Relaxed structures: LaOCl on TiNBr

In the stack, the two sheets are strained by up to about 3% to share a cell.

The stack (Br18Cl16La16N18O16Ti18), relaxed in r2SCAN+rVV10:
102
Lattice="8.7244 0 0 1.7291 14.0735 0 0 0 28.1964" pbc="T T F"
Br 6.881 0.782 7.035
Br 3.195 2.347 7.036
Br 8.235 3.911 7.036
Br 4.549 5.473 7.035
Br 0.864 7.037 7.036
Br 5.903 8.601 7.036
Br 2.218 10.163 7.035
Br 7.257 11.726 7.036
Br 3.572 13.292 7.036
Ti 2.52 0.781 9.016
Ti 7.559 2.345 9.012
Ti 3.87 3.911 9.013
Ti 8.913 5.475 9.015
Ti 5.227 7.038 9.014
Ti 1.539 8.598 9.014
Ti 6.581 10.163 9.015
Ti 2.895 11.729 9.012
Ti 7.931 13.292 9.015
N 0.677 1.564 9.397
N 5.715 3.127 9.387
N 2.03 4.692 9.398
N 7.071 6.259 9.397
N 3.382 7.816 9.394
N 8.421 9.379 9.398
N 4.739 10.948 9.393
N 9.776 12.511 9.393
N 6.09 14.072 9.401
N 6.881 0.782 10.084
N 3.196 2.346 10.085
N 8.236 3.91 10.082
N 4.55 5.473 10.083
N 0.864 7.037 10.088
N 5.903 8.601 10.086
N 2.217 10.164 10.079
N 7.257 11.727 10.085
N 3.572 13.291 10.086
Ti 8.723 -0.001 10.463
Ti 5.04 1.568 10.462
Ti 1.353 3.128 10.467
Ti 6.392 4.691 10.459
Ti 2.708 6.256 10.467
Ti 7.745 7.819 10.47
Ti 4.059 9.382 10.461
Ti 9.101 10.946 10.463
Ti 5.413 12.506 10.468
Br 0.662 1.568 12.446
Br 5.719 3.134 12.42
Br 3.381 7.827 12.443
Br 4.726 10.938 12.434
Br 9.788 12.5 12.435
Br 4.364 0.001 12.462
Br 2.039 4.689 12.45
Br 7.067 6.248 12.452
Br 8.426 9.389 12.45
Cl 9.019 4.563 15.744
Cl 3.797 6.314 15.748
Cl 2.048 9.849 15.729
Cl 2.065 1.045 15.755
Cl 5.537 2.799 15.798
Cl 7.275 8.087 15.753
Cl 5.545 11.614 15.771
Cl 9.01 13.379 15.767
La 4.671 0.17 17.212
La 8.16 1.929 17.212
La 2.922 3.687 17.209
La 6.411 5.448 17.209
La 1.175 7.206 17.206
La 4.662 8.968 17.207
La 8.152 10.726 17.209
La 2.913 12.486 17.209
O 0.311 0.17 18.494
O 6.418 1.05 18.504
O 3.796 1.93 18.499
O 1.18 2.81 18.499
O 7.288 3.691 18.495
O 4.667 4.57 18.5
O 2.049 5.449 18.491
O 8.157 6.329 18.497
O 5.537 7.209 18.492
O 2.919 8.087 18.495
O 9.027 8.966 18.491
O 6.407 9.846 18.498
O 3.787 10.725 18.491
O 9.896 11.605 18.498
O 7.278 12.484 18.497
O 4.656 13.363 18.502
La 2.054 1.049 19.786
La 5.542 2.808 19.784
La 9.03 4.567 19.784
La 3.794 6.326 19.783
La 7.281 8.086 19.782
La 2.045 9.844 19.784
La 5.532 11.604 19.784
La 9.02 13.364 19.785
Cl 4.673 0.168 21.244
Cl 8.161 1.928 21.244
Cl 2.924 3.688 21.244
Cl 6.412 5.447 21.244
Cl 1.176 7.206 21.243
Cl 4.663 8.965 21.243
Cl 8.152 10.723 21.244
Cl 2.914 12.482 21.244
